Relaxed point defects in BaCuSeF (P4/nmm)

Each is one defect in a periodic cell, named by the atoms that it adds and removes. Nearby atoms may have rearranged, and its site needn't be the most stable one. Unless it was free, the lattice is the bulk crystal's, which may come from another functional.

F in place of one Se atom (Ba16Cu16F17Se15, charge +1), loosely relaxed in r2SCAN:
64
Lattice="-8.4426 -8.4426 0 8.4426 -8.4426 0 0 -8.4426 9.1717" pbc="T T T"
Cu -1.009 -15.87 0.012
Cu -3.059 -13.686 0.003
Cu 1.046 -13.702 0.019
Cu -3.298 -9.465 0.016
Cu 5.395 -9.467 0.005
Cu -7.405 -9.436 0.016
Cu -3.281 -5.246 0.009
Cu 1.053 -10.08 0.232
Cu -1.623 -7.401 0.231
Cu 3.725 -7.397 0.236
Cu 1.056 -4.731 0.235
Se -1.039 -9.491 1.278
Se 3.147 -9.494 1.278
Se -1.038 -5.31 1.277
Se 3.148 -5.304 1.284
Se -1.044 -13.756 1.427
Se 3.147 -13.759 1.422
Se -5.303 -9.499 1.428
Se 7.4 -9.506 1.435
Ba 1.059 -7.393 2.926
Ba -3.159 -11.611 3.049
Ba 5.272 -11.622 3.04
Ba -3.127 -15.835 3.088
Ba 1.056 -15.84 3.06
Ba 1.052 -11.651 3.078
Ba -7.389 -11.574 3.088
Ba -3.202 -7.394 3.086
F 1.053 -9.489 4.543
F -1.039 -7.394 4.539
F 3.153 -7.392 4.54
F 1.055 -5.293 4.543
F -1.065 -20.014 4.62
F -3.127 -17.956 4.615
F 1.049 -17.947 4.619
F -1.057 -15.844 4.607
F 3.171 -15.841 4.59
F -3.117 -13.718 4.616
F 1.053 -13.719 4.584
F 5.231 -13.722 4.614
F -1.054 -11.655 4.624
F 3.165 -11.657 4.617
F -5.271 -11.562 4.623
F -3.21 -9.505 4.622
Ba -5.265 -13.721 6.122
Ba 7.372 -13.724 6.124
Ba -1.066 -9.502 6.131
Ba 3.169 -9.502 6.128
Ba -0.997 -17.874 6.245
Ba 3.094 -17.848 6.249
Ba -0.964 -13.808 6.249
Ba 3.077 -13.82 6.244
F 1.095 -15.738 6.774
Se 1.053 -20.125 7.678
Se -3.241 -15.817 7.683
Se 5.361 -15.815 7.701
Se 1.054 -11.529 7.707
Se -3.166 -20.033 7.786
Se -7.383 -15.814 7.777
Se -3.169 -11.593 7.783
Cu -1.051 -20.219 9.137
Cu 3.163 -20.219 9.137
Cu -5.273 -19.949 9.146
Cu -1.056 -11.507 9.144
Cu -5.29 -15.868 9.154

F in place of one Ba atom (Ba15Cu16F17Se16, charge -3), relaxed in r2SCAN:
64
Lattice="-8.4426 -8.4426 0 8.4426 -8.4426 0 0 -8.4426 9.1717" pbc="T T T"
Cu 1.136 -13.756 0.036
Cu 3.251 -11.64 0.017
Cu 0.994 -9.536 0.012
Cu -1.07 -7.468 0.001
Cu 3.241 -7.382 0.003
Cu -3.202 -5.174 0.011
Cu 1.073 -5.241 0.037
Cu 5.165 -5.227 0.012
Cu -7.222 -8.786 0.261
Se 7.39 -9.544 0.558
Se -5.2 -9.53 1.23
Se -1.074 -13.636 1.323
Se 3.189 -13.681 1.444
Se 3.146 -9.508 1.426
Se -1.074 -5.315 1.425
Se -1.025 -9.487 1.486
Se 3.157 -5.306 1.474
Ba -7.541 -11.257 2.935
Ba -2.836 -15.989 2.976
Ba 1.074 -11.698 3.023
Ba -3.164 -11.597 2.95
Ba 5.382 -11.495 3.038
Ba -3.255 -7.385 3.002
Ba 1.087 -7.359 3.029
F -1.229 -18.091 3.4
F -3.113 -13.721 4.458
F 5.311 -13.683 4.526
F -5.281 -11.545 4.453
F 3.238 -7.405 4.521
F 1.045 -5.192 4.492
F 1.054 -13.623 4.643
F -1.07 -11.562 4.573
F 3.208 -11.576 4.552
F -3.113 -9.516 4.586
F 1.053 -9.504 4.605
F -1.062 -7.407 4.594
F 3.303 -15.862 4.669
F 7.406 -11.778 4.699
F 5.091 -9.49 4.744
F 1.149 -18.059 4.804
F -1.159 -15.754 4.803
Ba -1.037 -17.938 6.031
Ba -5.238 -13.668 5.97
Ba 3.155 -13.753 6.052
Ba -1.009 -13.71 6.123
Ba 3.187 -17.914 6.153
Ba 7.384 -13.738 6.19
Ba -1.042 -9.511 6.271
Ba 3.132 -9.505 6.256
Se -7.274 -15.662 7.552
Se 5.255 -15.745 7.731
Se -3.2 -11.656 7.662
Se 1.138 -11.741 7.682
Se 1.094 -20.06 7.81
Se -3.144 -20.035 7.758
Se -3.152 -15.782 7.784
Se 1.069 -15.855 7.863
Cu -0.974 -11.916 9.038
Cu -1.048 -19.946 9.142
Cu -2.989 -17.887 9.145
Cu 5.006 -17.903 9.067
Cu -5.252 -15.627 9.114
Cu 3.161 -11.771 9.141
Cu -0.783 -24.044 9.168

F in place of one Cu atom (Ba16Cu15F17Se16, charge -2), relaxed in r2SCAN:
64
Lattice="-8.4426 -8.4426 0 8.4426 -8.4426 0 0 -8.4426 9.1717" pbc="T T T"
Cu 5.203 -9.409 0.003
Se 3.17 -13.227 1.078
Se -5.277 -9.976 1.055
Se -1.098 -13.727 1.367
Se -1.001 -9.524 1.354
Se 7.344 -9.526 1.36
Se -0.997 -5.285 1.356
Se 3.171 -9.337 1.497
Se 3.171 -5.445 1.458
F -5.285 -7.379 1.817
Ba 1.058 -15.827 2.891
Ba -7.35 -11.634 2.95
Ba -3.199 -11.629 2.948
Ba -3.168 -7.384 2.875
Ba 1.093 -11.582 2.958
Ba 5.246 -11.586 2.955
Ba -3.173 -15.828 3.069
Ba 1.069 -7.384 3.066
F 1.051 -17.949 4.505
F 1.048 -13.71 4.507
F 5.286 -13.715 4.503
F -1.056 -11.609 4.519
F 7.391 -11.608 4.521
F -3.16 -9.501 4.501
F -1.059 -15.829 4.585
F 3.166 -15.825 4.604
F -7.342 -13.706 4.616
F -3.21 -13.705 4.615
F -5.273 -11.669 4.597
F 3.17 -11.544 4.596
F 1.099 -9.504 4.617
F 5.235 -9.506 4.621
F -1.054 -7.385 4.576
F -5.274 -15.827 4.695
Ba -1.056 -17.941 6.136
Ba 3.167 -17.94 6.074
Ba -1.06 -13.715 6.133
Ba 3.167 -13.709 6.072
Ba 7.389 -13.717 6.134
Ba -1.057 -9.498 6.133
Ba -5.277 -13.726 6.337
Ba 3.165 -9.483 6.341
Se -3.116 -20.134 7.703
Se 1.025 -19.96 7.712
Se 1.102 -15.818 7.703
Se 5.234 -15.821 7.704
Se 1.015 -11.683 7.695
Se -3.127 -11.516 7.712
Se -7.497 -15.815 7.796
Se -3.056 -15.817 7.804
Cu 1.001 -22.146 9.143
Cu -1.05 -20.089 9.127
Cu 3.169 -19.59 9.085
Cu -0.931 -15.865 9.124
Cu 3.174 -15.863 9.122
Cu 7.27 -15.869 9.128
Cu -3.108 -13.703 9.144
Cu 1.134 -13.732 9.139
Cu 3.194 -12.046 9.089
Cu -1.05 -11.646 9.123
Cu 1.002 -9.462 9.15
Cu -3.114 -17.914 9.157
Cu 1.145 -17.849 9.164
Cu 5.221 -13.756 9.171

F in place of one Cu atom (Ba16Cu15F17Se16, charge -1, atomic moments summing to 0.9 μB), relaxed in r2SCAN:
64
Lattice="-8.4426 -8.4426 0 8.4426 -8.4426 0 0 -8.4426 9.1717" pbc="T T T"
Se 3.171 -13.25 1.131
Se -5.276 -9.956 1.108
Se -1.09 -13.724 1.37
Se -1.023 -9.529 1.359
Se 7.361 -9.526 1.364
Se 3.17 -9.355 1.432
Se 3.169 -5.422 1.401
Se -1.013 -5.284 1.366
F -5.278 -7.377 1.711
Ba 1.071 -15.824 2.885
Ba -3.175 -7.382 2.874
Ba -7.369 -11.639 2.976
Ba -3.177 -11.635 2.975
Ba 1.073 -11.571 2.987
Ba 5.268 -11.575 2.986
Ba -3.157 -15.824 3.065
Ba 1.054 -7.383 3.062
F 1.054 -17.942 4.508
F 1.051 -13.71 4.51
F 5.288 -13.714 4.507
F -3.158 -9.497 4.506
F -3.2 -17.935 4.621
F -1.049 -15.827 4.575
F 3.171 -15.824 4.568
F -7.346 -13.713 4.616
F -3.203 -13.712 4.617
F -5.272 -11.669 4.597
F -1.055 -11.605 4.553
F 7.394 -11.603 4.554
F 3.171 -11.536 4.598
F 1.094 -9.491 4.621
F -1.057 -7.384 4.572
F -5.274 -15.826 4.659
Ba -1.054 -17.921 6.138
Ba 3.169 -17.932 6.065
Ba -1.059 -13.732 6.133
Ba 3.169 -13.713 6.059
Ba 7.392 -13.731 6.134
Ba -1.057 -9.481 6.138
Ba -5.274 -13.746 6.309
Ba 3.168 -9.46 6.317
Se -3.131 -20.119 7.71
Se 1.035 -19.979 7.729
Se 1.106 -15.819 7.7
Se 5.231 -15.819 7.7
Se 1.024 -11.672 7.708
Se -3.139 -11.535 7.729
Se -7.488 -15.818 7.837
Se -3.063 -15.823 7.843
Cu 1.023 -22.133 9.148
Cu -1.052 -20.093 9.135
Cu 3.175 -19.646 9.091
Cu -3.146 -17.95 9.147
Cu 1.082 -17.85 9.144
Cu 5.256 -17.85 9.146
Cu -0.927 -15.871 9.132
Cu 3.169 -15.859 9.134
Cu 7.267 -15.868 9.132
Cu 5.262 -13.753 9.136
Cu -3.131 -13.688 9.146
Cu 1.074 -13.748 9.129
Cu 3.176 -11.996 9.082
Cu -1.05 -11.648 9.135
Cu 1.029 -9.494 9.146

Se in place of one F atom (Ba16Cu16F15Se17, charge -1), loosely relaxed in r2SCAN:
64
Lattice="-8.4426 -8.4426 0 8.4426 -8.4426 0 0 -8.4426 9.1717" pbc="T T T"
Cu -3.169 -13.681 0.01
Cu 1.057 -13.687 0.023
Cu 3.168 -11.715 0.021
Cu -5.273 -11.568 0.025
Cu -7.389 -9.456 0.023
Cu -3.172 -9.456 0.022
Cu 1.063 -9.458 0.017
Cu 5.268 -9.462 0.018
Cu -3.174 -5.243 0.022
Cu 1.057 -5.242 0.012
Se -1.079 -13.718 1.386
Se 3.167 -13.746 1.39
Se -5.278 -9.506 1.389
Se -1.027 -9.536 1.374
Se 3.167 -9.537 1.379
Se 7.361 -9.536 1.385
Se -1.029 -5.274 1.378
Se 3.166 -5.283 1.367
Ba 0.862 -15.834 2.908
Ba -2.954 -7.39 2.884
Ba -3.187 -15.836 2.974
Ba -7.387 -11.612 3.003
Ba -3.163 -11.61 3.005
Ba 1.059 -11.611 3
Ba 5.28 -11.616 3.003
Ba 1.083 -7.393 2.976
F -1.053 -20.048 4.583
F 0.937 -18.05 4.579
F -1.14 -15.826 4.6
Se 3.183 -15.823 4.567
F -3.181 -13.734 4.579
F 0.937 -13.602 4.584
F 5.396 -13.598 4.588
F -5.275 -11.682 4.569
F -1.051 -11.602 4.582
F 3.168 -11.527 4.568
F -3.045 -9.611 4.581
F 1.07 -9.482 4.58
F 5.262 -9.483 4.579
F -0.969 -7.384 4.594
F 3.169 -7.383 4.575
F 1.072 -5.293 4.58
Ba -1.057 -17.933 6.162
Ba -5.275 -13.738 6.182
Ba -1.058 -13.712 6.163
Ba 7.387 -13.716 6.162
Ba -1.055 -9.485 6.164
Ba 3.166 -9.463 6.181
Ba 3.171 -18.128 6.273
Ba 3.169 -13.519 6.278
Se 1.037 -20.061 7.781
Se -3.14 -19.996 7.786
Se -7.389 -15.807 7.783
Se -3.156 -15.807 7.785
Se 1.055 -15.81 7.78
Se 5.281 -15.81 7.797
Se -3.145 -11.617 7.787
Se 1.033 -11.556 7.779
Cu -1.013 -15.865 9.116
Cu 3.165 -15.874 9.136
Cu 7.37 -15.87 9.115
Cu -1.05 -20.09 9.154
Cu -5.272 -15.863 9.154
Cu -1.053 -11.641 9.153

Se in place of one Ba atom (Ba15Cu16F16Se17, charge -2), loosely relaxed in r2SCAN:
64
Lattice="-8.4426 -8.4426 0 8.4426 -8.4426 0 0 -8.4426 9.1717" pbc="T T T"
Cu 3.163 -11.559 0.03
Cu 0.929 -9.466 0.03
Cu -1.059 -7.494 0.027
Cu 3.055 -7.389 0.002
Cu 1.062 -5.382 0.023
Cu -3.105 -5.301 0.039
Cu -0.16 -15.286 0.509
Cu -6.845 -8.554 0.571
Se 6.954 -9.961 0.74
Se -1.23 -13.412 1.295
Se -4.985 -9.709 1.265
Se 3.211 -13.678 1.495
Se -1.027 -9.465 1.547
Se 2.975 -9.529 1.516
Se -1.08 -5.459 1.516
Se 3.105 -5.34 1.485
Se -0.143 -16.998 2.196
Ba -3.094 -15.811 2.943
Ba -7.379 -11.509 2.93
Ba -3.141 -11.578 3.046
Ba 5.243 -11.638 3.016
Ba 0.999 -11.694 3.097
Ba -3.265 -7.443 3.083
Ba 1.024 -7.417 3.136
F -3.18 -13.698 4.538
F -5.268 -11.599 4.533
F 7.369 -11.641 4.506
F 5.226 -9.511 4.515
F -5.244 -15.846 4.611
F -7.415 -13.666 4.593
F 5.286 -13.726 4.591
F 3.158 -11.594 4.602
F 3.223 -15.876 4.669
F 1.014 -13.666 4.66
F -1.087 -11.543 4.688
F -3.116 -9.521 4.69
F 1.024 -9.521 4.716
F -1.088 -7.412 4.708
F 1.081 -18.205 4.79
F -1.335 -15.804 4.788
Ba -1.066 -17.945 6.046
Ba 3.14 -17.912 6.141
Ba 3.109 -13.778 6.089
Ba -5.257 -13.672 6.068
Ba -1.036 -13.735 6.117
Ba 7.356 -13.689 6.207
Ba 3.176 -9.523 6.225
Ba -1.069 -9.498 6.368
Se -3.15 -20.024 7.679
Se -3.122 -15.829 7.743
Se -7.299 -15.727 7.709
Se 1.041 -19.98 7.753
Se 0.993 -15.877 7.782
Se 5.161 -15.752 7.813
Se 1.111 -11.731 7.794
Se -3.2 -11.645 7.835
Cu -5.1 -15.43 9.016
Cu 1.407 -21.924 9.08
Cu -1.062 -19.797 9.119
Cu -2.921 -17.904 9.118
Cu 4.763 -17.793 9.116
Cu -0.929 -12.146 9.075
Cu 3.209 -11.821 9.12
Cu 5.102 -13.628 9.152

Se in place of one Ba atom (Ba15Cu16F16Se17, charge -4), loosely relaxed in r2SCAN:
64
Lattice="-8.4426 -8.4426 0 8.4426 -8.4426 0 0 -8.4426 9.1717" pbc="T T T"
Cu 1.007 -9.512 0.019
Cu 3.224 -7.407 0.015
Cu 1.378 -14.741 0.718
Se -1.351 -13.493 0.956
Se 3.402 -13.518 1.13
Se 7.247 -9.738 1.149
Cu -7.475 -8.623 1.243
Se -5.254 -9.701 1.372
Se -1.101 -9.435 1.457
Se 3.102 -9.443 1.493
Se -1.021 -5.36 1.492
Se 3.059 -5.335 1.477
Ba -2.78 -15.794 2.911
Se 0.73 -15.417 2.893
Ba 1.013 -11.96 2.859
Ba 5.298 -11.624 2.937
Ba -3.186 -11.634 2.951
Ba -7.433 -11.548 2.99
Ba -3.364 -7.364 2.967
Ba 1.043 -7.41 3.067
F -5.211 -15.813 4.527
F -3.18 -13.688 4.529
F -5.277 -11.656 4.54
F -1.102 -11.597 4.501
F 3.189 -11.635 4.451
F 1.01 -9.601 4.502
F -3.146 -9.522 4.536
F 5.295 -9.528 4.473
F -7.411 -13.704 4.607
F 5.321 -13.698 4.576
F 7.356 -11.67 4.58
F -1.11 -7.381 4.61
F 1.036 -18.213 4.768
F 3.465 -15.83 4.869
F 1.055 -13.251 4.994
F -1.515 -15.837 5.061
Ba 3.151 -9.528 5.987
Ba -1.046 -17.977 6.141
Ba 3.138 -17.954 6.111
Ba -5.269 -13.724 6.169
Ba -1.065 -13.683 6.16
Ba 3.168 -13.715 6.154
Ba -1.047 -9.527 6.167
Ba 7.384 -13.703 6.258
Se -3.251 -19.974 7.613
Se -7.317 -15.825 7.595
Se -3.168 -11.6 7.647
Se 1.068 -19.961 7.753
Se -3.194 -15.842 7.808
Se 1.058 -15.83 7.827
Se 5.319 -15.849 7.834
Se 1.07 -11.632 7.805
Cu -5.305 -16.292 8.979
Cu -0.797 -24.176 9.135
Cu -1.054 -19.76 9.078
Cu 3.151 -19.815 9.117
Cu -3.15 -17.987 9.133
Cu 5.019 -17.972 9.133
Cu -2.919 -13.683 9.106
Cu 4.906 -13.624 9.1
Cu -1.014 -11.848 9.112
Cu 3.126 -11.733 9.138
Cu -1.069 -15.843 9.156
Cu 1.003 -13.688 9.155

Se in place of one Ba atom (Ba15Cu16F16Se17, charge -3, atomic moments summing to 0.7 μB), loosely relaxed in r2SCAN:
64
Lattice="-8.4426 -8.4426 0 8.4426 -8.4426 0 0 -8.4426 9.1717" pbc="T T T"
Cu -0.891 -15.717 0.004
Cu 1.033 -9.482 0.019
Cu 5.07 -9.544 0.002
Cu 3.212 -7.413 0.024
Cu 1.028 -5.248 0.004
Cu 1.347 -14.624 0.535
Se -1.317 -13.448 0.981
Cu -7.415 -8.606 1.048
Se 3.385 -13.558 1.189
Se 7.265 -9.759 1.167
Se -5.252 -9.643 1.385
Se 3.109 -9.474 1.488
Se -1.08 -9.446 1.474
Se -1.019 -5.386 1.472
Se 3.075 -5.33 1.503
Se 0.457 -15.358 2.628
Ba -2.926 -15.83 2.938
Ba 1.043 -11.887 2.905
Ba -3.19 -11.607 2.986
Ba 5.293 -11.643 2.958
Ba -7.433 -11.53 2.988
Ba -3.309 -7.368 3.008
Ba 1.047 -7.42 3.076
F -3.186 -13.696 4.535
F -1.077 -11.611 4.516
F 3.188 -11.647 4.5
F 1.027 -9.609 4.536
F 5.279 -9.544 4.511
F -5.215 -15.843 4.564
F -7.409 -13.703 4.615
F 5.326 -13.713 4.611
F 7.365 -11.665 4.599
F -5.289 -11.636 4.564
F -3.143 -9.506 4.573
F -1.095 -7.4 4.642
F 1.038 -18.085 4.681
F 3.308 -15.812 4.736
F 1.079 -13.42 4.9
F -1.44 -15.838 4.97
Ba -1.032 -17.958 6.134
Ba 3.131 -17.919 6.103
Ba -1.043 -13.702 6.149
Ba 3.162 -9.567 6.064
Ba -5.267 -13.725 6.185
Ba 3.169 -13.735 6.157
Ba -1.049 -9.561 6.207
Ba 7.389 -13.711 6.271
Se -7.331 -15.875 7.615
Se -3.218 -20.001 7.715
Se -3.17 -11.62 7.656
Se 1.087 -19.965 7.756
Se 5.305 -15.867 7.833
Se -3.169 -15.837 7.781
Se 1.07 -15.832 7.83
Se 1.083 -11.672 7.783
Cu -1.02 -19.729 9.046
Cu -5.228 -16.201 9.013
Cu 3.186 -19.869 9.093
Cu -2.95 -13.683 9.119
Cu 4.909 -13.655 9.126
Cu -1.02 -11.869 9.123
Cu -3.133 -17.915 9.17
Cu -1.056 -15.865 9.152
Cu 3.116 -11.723 9.161

Se in place of one Cu atom (Ba16Cu15F16Se17, charge +1), loosely relaxed in r2SCAN:
64
Lattice="-8.4426 -8.4426 0 8.4426 -8.4426 0 0 -8.4426 9.1717" pbc="T T T"
Cu -1.006 -11.643 0.023
Cu 5.207 -9.393 0.025
Cu 5.208 -5.317 0.019
Se -4.545 -7.357 0.337
Se 3.071 -13.444 1.243
Se -5.366 -9.736 1.228
Se -1.135 -13.713 1.422
Se -1.072 -9.476 1.368
Se 7.311 -9.522 1.389
Se 3.132 -9.432 1.435
Se 3.136 -5.356 1.442
Se -1.072 -5.32 1.361
Ba 1.045 -15.834 2.88
Ba -7.42 -11.68 2.998
Ba -3.193 -11.643 3.03
Ba 5.253 -11.561 3.023
Ba 1.017 -11.53 3.012
Ba -3.174 -15.836 3.075
Ba -3.076 -7.391 3.148
Ba 1.06 -7.393 3.08
F 1.077 -17.947 4.459
F 3.141 -15.826 4.486
F 1.081 -13.714 4.464
F -1.002 -15.832 4.553
F -7.39 -13.725 4.635
F 5.28 -13.676 4.582
F -5.306 -11.666 4.593
F -1.065 -11.577 4.567
F 7.377 -11.64 4.556
F 3.141 -11.55 4.592
F -3.16 -9.535 4.591
F 1.057 -9.492 4.647
F -3.188 -17.937 4.657
F -5.278 -15.834 4.676
F -3.185 -13.726 4.656
F -1.014 -7.387 4.66
Ba -0.981 -17.985 6.083
Ba 3.148 -17.946 6.087
Ba -0.979 -13.678 6.087
Ba 3.152 -13.704 6.094
Ba 7.376 -13.715 6.209
Ba -1.066 -9.497 6.214
Ba -5.32 -13.733 6.252
Ba 3.128 -9.488 6.262
Se -2.811 -15.84 7.663
Se 1.147 -15.818 7.678
Se 5.197 -15.814 7.713
Se -3.152 -20.045 7.798
Se 1.042 -19.999 7.776
Se -7.571 -15.826 7.845
Se 1.05 -11.655 7.778
Se -3.164 -11.593 7.77
Cu 0.876 -22.139 9.149
Cu 3.171 -19.748 9.087
Cu 1.057 -17.845 9.146
Cu -0.77 -15.86 9.134
Cu 3.177 -11.92 9.106
Cu -3.173 -17.952 9.168
Cu 3.182 -15.848 9.153
Cu 7.192 -15.817 9.159
Cu 1.07 -13.779 9.155
Cu -3.153 -13.625 9.17
Cu -1.045 -11.641 9.151
Cu 0.896 -9.511 9.154

Ba in place of one F atom (Ba17Cu16F15Se16, charge +1), loosely relaxed in r2SCAN:
64
Lattice="-8.4426 -8.4426 0 8.4426 -8.4426 0 0 -8.4426 9.1717" pbc="T T T"
Cu -3.18 -9.609 0.012
Cu 1.077 -9.405 0.014
Cu 5.324 -9.396 0
Cu 1.081 -5.308 0.009
Cu -3.184 -5.128 0.031
Cu 3.115 -11.837 0.096
Cu -5.325 -11.415 0.104
Cu 3.119 -7.417 0.058
Se -0.941 -9.666 1.332
Se 3.19 -9.569 1.298
Se 7.337 -9.525 1.349
Se 3.206 -5.226 1.281
Se -0.933 -5.133 1.348
Se -1.103 -13.711 1.366
Se 3.186 -13.812 1.503
Se -5.253 -9.429 1.506
Ba -2.747 -7.394 2.392
Ba 0.711 -15.841 2.581
Ba -3.212 -15.831 2.984
Ba 1.096 -11.66 3.042
Ba -7.345 -11.564 3.04
Ba 5.262 -11.624 3.048
Ba 1.098 -7.386 2.963
Ba -3.183 -11.596 3.05
F -1.065 -15.83 4.531
Ba 3.326 -15.815 4.538
F 5.085 -13.91 4.549
F -1.069 -7.388 4.466
F -1.037 -20.015 4.592
F -3.173 -17.924 4.598
F 1.327 -17.653 4.597
F 1.321 -14 4.594
F -3.173 -13.736 4.6
F -1.04 -11.639 4.594
F 1.057 -9.492 4.573
F -3.366 -9.295 4.553
F 3.161 -7.385 4.577
F 1.059 -5.282 4.574
F -5.278 -11.609 4.665
F 3.165 -11.605 4.664
Ba 7.342 -13.746 6.085
Ba -1.104 -9.465 6.091
Ba -1.037 -17.899 6.159
Ba -5.289 -13.766 6.189
Ba -1.04 -13.756 6.16
Ba 3.153 -9.445 6.185
Ba 3.1 -18.281 6.631
Ba 3.103 -13.383 6.623
Se 1.116 -15.82 7.687
Se 5.16 -15.818 7.666
Se 0.966 -20.144 7.808
Se -3.146 -19.985 7.768
Se -7.499 -15.818 7.841
Se -3.141 -11.653 7.771
Se 0.973 -11.503 7.816
Se -3.148 -15.82 7.972
Cu -1.133 -20.163 9.147
Cu -5.41 -15.868 9.137
Cu -0.813 -15.864 9.106
Cu 7.12 -15.853 9.124
Cu -3.091 -22.176 9.152
Cu 1.169 -22.142 9.166
Cu -7.271 -17.919 9.156
Cu -1.134 -11.559 9.152

Ba in place of one F atom (Ba17Cu16F15Se16, charge +3), loosely relaxed in r2SCAN:
64
Lattice="-8.4426 -8.4426 0 8.4426 -8.4426 0 0 -8.4426 9.1717" pbc="T T T"
Cu 1.156 -13.698 0.04
Cu -7.265 -9.473 0.019
Cu -3.28 -9.513 0.008
Cu 1.049 -9.36 0.002
Cu 1.042 -5.347 -0.001
Cu -3.282 -5.239 0.021
Cu 3.149 -11.916 0.079
Cu -5.289 -11.34 0.099
Se -1.141 -13.676 1.331
Se -0.962 -9.574 1.316
Se 3.166 -9.575 1.268
Se 7.312 -9.555 1.306
Se -0.954 -5.218 1.339
Se 3.172 -5.217 1.262
Se 3.164 -13.869 1.568
Se -5.271 -9.37 1.579
Ba -2.71 -7.394 2.51
Ba 0.609 -15.836 2.586
Ba -3.239 -15.829 2.992
Ba 5.25 -11.627 3.049
Ba 1.132 -7.386 2.995
Ba -7.359 -11.579 3.051
Ba -3.193 -11.59 3.05
Ba 1.082 -11.639 3.051
F -1.091 -15.832 4.529
F -1.044 -7.389 4.495
F -1.054 -20.039 4.58
F -3.173 -17.931 4.587
F 1.32 -17.667 4.594
Ba 3.216 -15.822 4.573
F 1.317 -13.986 4.589
F 5.027 -13.957 4.57
F -3.175 -13.728 4.587
F -1.054 -11.618 4.58
F 1.06 -9.492 4.576
F -3.417 -9.251 4.574
F 3.166 -7.384 4.579
F 1.061 -5.28 4.577
F -5.279 -11.626 4.655
F 3.163 -11.585 4.651
Ba -1.036 -17.915 6.128
Ba -1.039 -13.745 6.123
Ba 7.358 -13.744 6.098
Ba -1.085 -9.473 6.101
Ba -5.28 -13.792 6.171
Ba 3.163 -9.419 6.169
Ba 3.15 -18.384 6.621
Ba 3.148 -13.273 6.616
Se 1.188 -15.815 7.602
Se 5.151 -15.818 7.592
Se 0.999 -20.154 7.835
Se -3.134 -19.953 7.839
Se -3.123 -11.699 7.839
Se 1.009 -11.491 7.843
Se -7.451 -15.814 7.874
Se -3.082 -15.822 7.92
Cu 7.146 -15.852 9.048
Cu -1.063 -20.082 9.145
Cu -5.291 -15.865 9.145
Cu -0.745 -15.845 9.102
Cu -1.059 -11.64 9.149
Cu 5.295 -17.808 9.162
Cu 3.18 -15.858 9.163
Cu 5.303 -13.797 9.164

Ba in place of one F atom (Ba17Cu16F15Se16, charge -1), relaxed in r2SCAN:
64
Lattice="-8.4426 -8.4426 0 8.4426 -8.4426 0 0 -8.4426 9.1717" pbc="T T T"
Cu 3.115 -11.643 0.027
Cu 1.062 -9.742 0.045
Cu -3.166 -9.327 0.021
Cu -5.05 -7.405 0.008
Cu -3.16 -5.394 0.019
Cu -0.952 -3.323 0.001
Cu 3.102 -3.177 0.039
Cu 1.062 -5.021 0.085
Cu -1.417 -7.395 0.189
Se -1.054 -13.633 1.228
Se 7.384 -9.609 1.234
Se 3.213 -13.712 1.394
Se -5.23 -9.526 1.393
Se 3.213 -9.534 1.38
Se 3.216 -5.268 1.39
Se -1.096 -9.516 1.453
Se -1.099 -5.279 1.473
Ba 0.948 -15.836 2.355
Ba 1.044 -7.393 2.921
Ba -3.138 -15.833 2.968
Ba -7.381 -11.642 3.032
Ba -3.142 -11.61 2.976
Ba 1.062 -11.577 3.026
Ba 5.297 -11.61 2.983
Ba -3.227 -7.388 3.167
F 0.855 -17.936 4.336
F 0.859 -13.72 4.345
F -1.018 -15.832 4.438
F 3.174 -7.39 4.521
F -1.057 -20.071 4.613
F -3.158 -13.731 4.56
F 5.357 -13.659 4.619
F -5.259 -11.607 4.573
F -1.054 -11.584 4.609
F 3.18 -11.606 4.575
F -3.081 -9.558 4.614
F 1.061 -9.462 4.578
F 5.28 -9.484 4.566
F -1.012 -7.387 4.628
F 1.06 -5.315 4.578
Ba 1.427 -15.832 5.48
Ba -1.147 -18.006 6.227
Ba -5.28 -13.743 6.157
Ba 7.433 -13.74 6.241
Ba -1.145 -13.645 6.223
Ba -1.009 -9.471 6.242
Ba 3.158 -9.471 6.164
Ba 3.458 -18.105 6.384
Ba 3.448 -13.542 6.387
Se 1.084 -20.011 7.618
Se -3.158 -15.816 7.631
Se 1.071 -11.639 7.642
Se 5.304 -15.816 7.694
Se -3.127 -19.94 7.868
Se -3.124 -11.7 7.861
Se -7.318 -15.821 7.954
Se 0.911 -15.819 8.41
Cu 1.181 -21.926 9.119
Cu 5.269 -17.841 9.141
Cu 3.323 -15.855 9.142
Cu 7.251 -15.862 9.114
Cu 5.268 -13.754 9.133
Cu 1.181 -9.693 9.111
Cu -0.923 -19.94 9.155
